Relaxed point defects in InAl3P4 (Pmc21)

Each is one defect in a periodic cell, named by the atoms that it adds and removes. Nearby atoms may have rearranged, and its site needn't be the most stable one. Unless it was free, the lattice is the bulk crystal's, which may come from another functional.

Si in place of one P atom (Al24In8P31Si, charge +1, atomic moments summing to 0.9 μB), loosely relaxed in r2SCAN:
64
Lattice="7.8866 -6.8178 0 7.8866 6.8178 0 0 0 12.9113" pbc="T T T"
Al 1.984 1.141 0.004
P 3.956 -2.413 2.371
P 11.839 -2.395 2.359
P 1.87 1.194 2.409
P 6.072 1.211 2.376
P 9.774 1.202 2.377
P 13.915 1.194 2.377
P 7.895 -2.256 2.523
P 7.893 4.567 2.53
Al 5.939 -3.415 3.21
Al 9.862 -3.395 3.204
In 4 0.005 3.151
Al 7.923 0.001 3.208
In 11.84 0 3.226
Al 15.768 -0.001 3.222
Al 5.927 3.427 3.207
Al 9.851 3.416 3.217
P 5.813 -3.378 5.576
P 9.933 -3.342 5.575
P 7.948 -0.105 5.576
P 5.831 3.477 5.578
P 9.954 3.458 5.585
P 7.825 6.707 5.59
Si 3.909 -0.015 5.835
P 11.827 0.032 5.781
Al 6.033 -1.178 6.431
In 7.885 -4.544 6.469
Al 1.853 -1.161 6.501
Al 9.882 -1.131 6.475
Al 13.772 -1.129 6.477
In 7.887 2.283 6.463
Al 11.819 2.313 6.463
Al 3.939 2.424 6.467
P 6.021 -1.196 8.825
P 9.754 -1.209 8.849
P 3.941 2.383 8.828
P 11.824 2.393 8.826
P 1.835 -1.206 8.88
P 13.898 -1.202 8.853
P 7.88 -4.573 9
P 7.891 2.243 8.997
Al 5.911 -3.42 9.672
Al 9.844 -3.427 9.684
In 3.931 -0.026 9.693
Al 7.889 -0.014 9.683
In 11.824 -0.004 9.698
Al 15.755 -0.011 9.712
Al 5.931 3.397 9.678
Al 9.854 3.391 9.692
P 5.813 -3.462 12.037
P 7.895 0.107 12.048
P 5.812 3.352 12.039
P 7.887 -6.703 12.075
P 9.966 -3.471 12.05
P 9.961 3.353 12.056
P 3.953 -0.028 12.247
P 11.834 -0.027 12.244
Al 3.952 -2.305 12.899
In 7.887 -2.287 12.893
Al 11.834 -2.304 12.9
Al 5.927 1.145 12.895
Al 9.866 1.145 12.907
Al 13.799 1.149 12.907
In 7.885 4.533 12.9

Si in place of one P atom (Al24In8P31Si, charge +3), loosely relaxed in r2SCAN:
64
Lattice="7.8866 -6.8178 0 7.8866 6.8178 0 0 0 12.9113" pbc="T T T"
Si 8.532 -4.903 2.029
P 11.896 -2.525 2.347
P 3.966 -2.437 2.344
P 14.12 1.237 2.268
P 7.978 -2.488 2.43
P 6.162 1.143 2.367
P 9.881 1.163 2.368
P 7.981 4.557 2.519
Al 5.917 -3.428 3.27
In 11.856 -0.14 3.295
Al 8.042 -0.003 3.264
Al 6.024 3.377 3.262
Al 9.904 3.38 3.275
In 4.337 -0.211 3.409
Al 9.978 -3.29 3.48
Al 7.842 6.686 3.483
P 5.835 -3.357 5.606
P 7.916 -0.154 5.594
P 5.858 3.428 5.596
P 9.994 3.437 5.612
P 9.998 -3.361 5.749
P 3.944 0.023 5.842
P 11.892 0.012 5.801
P 7.898 6.685 5.759
In 7.877 -4.526 6.513
Al 2 -1.2 6.517
Al 5.939 -1.16 6.508
Al 13.8 -1.212 6.517
Al 9.894 -1.111 6.497
Al 4.014 2.295 6.511
In 7.925 2.257 6.47
Al 11.858 2.294 6.473
P 9.753 -1.147 8.844
P 11.847 2.391 8.829
P 1.885 -1.199 8.876
P 6.002 -1.165 8.886
P 13.886 -1.215 8.863
P 3.97 2.393 8.854
P 7.887 -4.548 9.022
P 7.9 2.265 8.995
Al 9.871 -3.374 9.59
Al 7.873 6.801 9.607
Al 5.917 -3.395 9.665
Al 7.885 0.022 9.674
In 11.836 0.004 9.695
Al 5.938 3.4 9.694
Al 9.87 3.397 9.672
In 3.918 0.022 9.763
P 9.975 -3.366 11.936
P 7.808 -6.745 11.955
P 5.787 -3.412 12.035
P 7.859 0.172 12.045
P 9.965 3.363 12.045
P 5.819 3.357 12.063
P 11.807 -0.026 12.254
P 3.829 0.055 12.366
In 7.893 -2.227 12.736
Al 1.772 1.283 12.721
Al 13.774 1.165 12.774
Al 3.914 -2.257 12.881
Al 11.841 -2.303 12.867
Al 5.877 1.158 12.893
Al 9.857 1.161 12.879
In 7.894 4.537 12.866

Si in place of one P atom (Al24In8P31Si, charge +2, atomic moments summing to 0.4 μB), loosely relaxed in r2SCAN:
64
Lattice="7.8866 -6.8178 0 7.8866 6.8178 0 0 0 12.9113" pbc="T T T"
Si 8.974 -5.39 2.198
P 6.456 -5.524 2.282
P 3.952 -2.477 2.341
P 11.856 -2.454 2.343
P 6.029 1.168 2.376
P 9.86 1.169 2.38
P 7.897 -2.177 2.495
P 7.907 4.425 2.512
Al 5.993 -3.363 3.243
Al 9.833 -3.243 3.318
In 11.92 -0.067 3.259
Al 7.951 0.064 3.266
Al 5.914 3.361 3.261
Al 9.887 3.352 3.261
In 4.142 -0.196 3.363
Al 7.924 6.51 3.513
P 5.825 -3.338 5.589
P 9.97 -3.33 5.638
P 7.893 -0.091 5.612
P 5.821 3.447 5.606
P 9.976 3.45 5.61
P 3.909 0.038 5.839
P 11.882 0.041 5.788
P 7.87 6.67 5.785
In 7.884 -4.507 6.469
Al 1.983 -1.192 6.53
Al 13.767 -1.196 6.532
Al 5.927 -1.134 6.476
Al 9.87 -1.098 6.459
Al 3.952 2.323 6.483
In 7.897 2.293 6.487
Al 11.853 2.318 6.47
P 9.764 -1.146 8.831
P 3.947 2.4 8.838
P 11.848 2.403 8.831
P 1.885 -1.205 8.884
P 6.013 -1.166 8.859
P 13.882 -1.21 8.879
P 7.891 -4.549 8.993
P 7.891 2.27 9.009
Al 9.858 -3.371 9.618
Al 7.878 6.807 9.611
Al 5.93 -3.392 9.664
In 3.934 0.018 9.726
Al 7.89 0.018 9.676
In 11.839 0.019 9.716
Al 5.921 3.399 9.691
Al 9.866 3.395 9.68
P 7.852 -6.746 11.958
P 5.817 -3.426 12.033
P 9.963 -3.392 11.972
P 9.967 3.353 12.044
P 7.884 0.149 12.05
P 5.812 3.35 12.052
P 3.893 0.007 12.306
P 11.845 -0.011 12.278
In 7.896 -2.242 12.849
Al 1.866 1.219 12.752
Al 13.842 1.168 12.823
Al 3.933 -2.293 12.879
Al 11.84 -2.302 12.875
Al 5.9 1.151 12.895
Al 9.869 1.157 12.899
In 7.892 4.53 12.862

Si in place of one P atom (Al48In16P63Si, charge -1), relaxed in r2SCAN:
128
Lattice="-7.8866 0 12.9113 -7.8866 0 -12.9113 -7.8866 -13.6357 0" pbc="T T T"
P -13.91 -12.442 -10.538
P -11.829 -9.215 -10.54
P -9.749 -5.628 -10.514
P -7.883 -2.259 -10.367
Al -15.762 -13.629 -9.676
Al -13.802 -10.239 -9.683
In -11.831 -6.821 -9.665
Al -9.851 -3.406 -9.684
P -13.701 -10.144 -7.319
P -9.969 -3.355 -7.316
P -7.904 -0.124 -7.309
P -11.829 -6.797 -7.109
In -15.753 -11.365 -6.468
Al -13.812 -7.96 -6.452
Al -9.846 -7.96 -6.451
Al -11.831 -4.516 -6.457
In -7.884 -4.539 -6.466
Al -9.861 -1.141 -6.458
Al -11.83 -11.308 -6.449
Al -5.924 -1.16 -6.445
P -19.716 -11.241 -4.088
P -11.829 -11.214 -4.061
P -17.633 -8.012 -4.066
P -13.915 -8.011 -4.061
P -9.741 -8.012 -4.059
P -11.829 -4.422 -4.084
P -13.91 -1.193 -4.07
P -9.746 -1.194 -4.068
P -6.044 -1.214 -4.042
P -15.767 -11.383 -3.916
P -15.77 -4.568 -3.919
P -7.885 -4.569 -3.918
In -3.941 -0.007 -3.264
Al -17.736 -10.232 -3.239
Al -13.802 -10.229 -3.221
Al -9.854 -10.23 -3.22
Al -15.772 -6.821 -3.215
In -11.828 -6.825 -3.22
Al -7.884 -6.821 -3.215
Al -13.808 -3.411 -3.237
Al -9.849 -3.411 -3.237
Al -5.923 -3.416 -3.218
In -11.828 -0.009 -3.215
Al -7.883 -0.009 -3.214
P -17.852 -10.284 -0.873
P -13.697 -10.281 -0.854
P -9.962 -10.28 -0.854
P -13.695 -3.466 -0.873
P -9.965 -3.465 -0.873
P -5.808 -3.467 -0.851
P -15.776 -13.525 -0.849
P -15.773 -6.71 -0.844
P -7.887 -6.711 -0.844
P -11.829 -6.843 -0.663
P -11.829 -0.025 -0.666
P -3.943 -0.026 -0.681
Al -21.69 -12.489 0.009
Al -17.743 -12.489 0.009
Al -13.798 -12.495 0.001
Al -9.862 -12.495 0.001
Al -19.716 -9.127 -0.001
In -15.777 -9.111 0.004
Al -11.83 -9.124 0.007
In -7.882 -9.112 0.004
Al -17.744 -5.672 0.011
Al -13.801 -5.669 0.008
Al -9.859 -5.669 0.008
Al -5.916 -5.673 0.011
In -15.769 -2.285 0.002
Al -11.83 -2.309 0
In -7.89 -2.285 0.002
Al -3.943 -2.298 0.003
P -17.637 -12.442 2.374
P -13.912 -12.445 2.387
P -9.748 -12.448 2.388
P -11.829 -9.217 2.379
P -13.915 -5.628 2.392
P -9.746 -5.631 2.393
P -6.026 -5.626 2.397
P -11.829 -2.398 2.351
P -3.942 -2.395 2.377
P -15.775 -9.077 2.543
P -7.882 -9.078 2.543
P -7.888 -2.259 2.544
Al -15.784 -13.628 3.234
In -11.831 -13.627 3.239
Al -17.741 -10.238 3.227
Al -13.807 -10.23 3.225
Al -9.85 -10.231 3.224
Al -15.772 -6.82 3.237
In -11.831 -6.815 3.242
Al -7.887 -6.821 3.237
Al -13.792 -3.405 3.223
Al -9.866 -3.406 3.222
Al -5.921 -3.405 3.228
In -11.831 0.001 3.307
P -13.702 -10.181 5.594
P -9.96 -10.179 5.592
P -17.849 -10.142 5.59
P -15.768 -6.931 5.605
P -7.889 -6.931 5.605
P -13.71 -3.378 5.589
P -9.953 -3.376 5.587
P -5.807 -3.357 5.596
P -7.866 -0.123 5.602
Si -19.716 -13.607 5.828
P -11.829 -13.617 5.794
P -11.829 -6.794 5.799
In -15.797 -11.365 6.443
In -7.894 -4.539 6.444
Al -11.83 -11.336 6.451
Al -13.8 -7.971 6.455
Al -9.858 -7.971 6.456
Al -11.831 -4.506 6.455
Al -9.847 -1.159 6.465
Al -5.911 -1.142 6.452
P -13.91 -8.011 8.844
P -11.829 -4.422 8.834
P -9.725 -1.213 8.87
P -15.774 -11.383 8.994
Al -13.808 -10.232 9.672
In -11.828 -6.82 9.694
Al -9.847 -3.416 9.693
Al -7.886 -0.009 9.697
P -13.693 -10.285 12.039
P -15.771 -13.525 12.062
P -9.964 -3.466 12.059
P -11.829 -6.844 12.254

Si in place of one P atom (Al48In16P63Si, atomic moments summing to 0.5 μB), relaxed in r2SCAN:
128
Lattice="-7.8866 0 12.9113 -7.8866 0 -12.9113 -7.8866 -13.6357 0" pbc="T T T"
P -13.916 -12.446 -10.547
P -11.829 -9.219 -10.542
P -9.751 -5.629 -10.518
P -7.887 -2.258 -10.374
Al -15.772 -13.63 -9.69
Al -13.802 -10.243 -9.7
In -11.833 -6.821 -9.678
Al -9.853 -3.408 -9.692
P -13.711 -10.184 -7.325
P -9.973 -3.359 -7.323
P -7.944 -0.108 -7.319
P -11.831 -6.811 -7.12
In -15.791 -11.357 -6.457
Al -11.831 -4.528 -6.458
In -7.891 -4.53 -6.467
Al -9.882 -1.149 -6.453
Al -11.837 -11.268 -6.394
Al -13.807 -7.97 -6.447
Al -9.856 -7.97 -6.445
Al -6.004 -1.124 -6.424
P -19.716 -11.244 -4.089
P -17.634 -8.012 -4.067
P -13.912 -8.019 -4.063
P -9.745 -8.019 -4.06
P -11.83 -4.432 -4.088
P -13.907 -1.201 -4.07
P -9.75 -1.201 -4.068
P -11.83 -11.239 -4.042
P -6.054 -1.205 -4.039
P -15.778 -11.385 -3.915
P -15.771 -4.573 -3.925
P -7.885 -4.572 -3.926
Al -17.744 -10.23 -3.237
Al -13.819 -10.234 -3.218
Al -9.838 -10.235 -3.218
Al -15.774 -6.827 -3.217
In -11.829 -6.828 -3.214
Al -7.882 -6.827 -3.217
Al -13.808 -3.42 -3.241
Al -9.851 -3.42 -3.241
Al -5.924 -3.423 -3.223
In -11.829 -0.008 -3.219
Al -7.899 -0.006 -3.208
In -3.94 -0.036 -3.234
P -17.854 -10.284 -0.873
P -13.698 -10.285 -0.857
P -9.962 -10.285 -0.858
P -13.697 -3.467 -0.879
P -9.964 -3.467 -0.88
P -5.81 -3.468 -0.858
P -15.776 -13.526 -0.849
P -15.773 -6.712 -0.847
P -7.887 -6.712 -0.848
P -11.83 -6.843 -0.66
P -11.831 -0.026 -0.672
P -3.943 -0.03 -0.672
Al -21.69 -12.49 -0.002
Al -17.744 -12.49 -0.003
Al -13.801 -12.495 0.002
Al -9.86 -12.496 0.002
Al -19.716 -9.127 -0.003
In -15.78 -9.111 -0.002
Al -11.83 -9.123 0.001
In -7.88 -9.111 -0.001
Al -17.745 -5.675 0.007
Al -13.803 -5.668 0.003
Al -9.858 -5.669 0.003
Al -5.915 -5.674 0.007
In -15.77 -2.288 -0.006
Al -11.83 -2.311 -0.018
In -7.891 -2.288 -0.006
Al -3.944 -2.307 0.001
P -11.829 -2.408 2.337
P -17.634 -12.447 2.365
P -13.909 -12.442 2.386
P -9.755 -12.444 2.387
P -11.829 -9.212 2.372
P -13.916 -5.624 2.391
P -9.746 -5.627 2.391
P -6.027 -5.627 2.392
P -3.944 -2.398 2.372
P -15.775 -9.079 2.541
P -7.882 -9.078 2.541
P -7.885 -2.257 2.538
Al -15.777 -13.629 3.224
In -11.832 -13.634 3.237
Al -17.744 -10.243 3.211
Al -13.805 -10.226 3.22
Al -9.853 -10.226 3.219
Al -15.775 -6.818 3.23
In -11.831 -6.811 3.237
Al -7.886 -6.819 3.232
Al -13.799 -3.398 3.216
Al -9.859 -3.399 3.216
Al -5.92 -3.407 3.221
In -11.833 -0.011 3.25
P -17.843 -10.187 5.587
P -13.694 -10.168 5.589
P -9.971 -10.166 5.587
P -15.773 -6.936 5.601
P -7.886 -6.936 5.601
P -5.805 -3.362 5.59
P -13.699 -3.339 5.588
P -9.96 -3.343 5.587
P -7.829 -0.11 5.595
P -11.83 -13.61 5.791
P -11.829 -6.777 5.794
Si -11.824 -0.028 5.784
In -7.888 -4.534 6.444
In -15.76 -11.36 6.456
Al -11.831 -11.331 6.452
Al -13.796 -7.961 6.457
Al -9.862 -7.96 6.458
Al -11.829 -4.49 6.461
Al -5.891 -1.151 6.458
Al -9.771 -1.131 6.486
P -13.908 -8.012 8.842
P -11.829 -4.42 8.833
P -9.715 -1.207 8.874
P -15.764 -11.386 8.998
Al -13.8 -10.229 9.675
In -11.828 -6.821 9.695
Al -9.846 -3.423 9.689
Al -7.872 -0.008 9.703
P -13.692 -10.284 12.039
P -15.772 -13.526 12.062
P -9.964 -3.468 12.052
P -11.83 -6.845 12.251
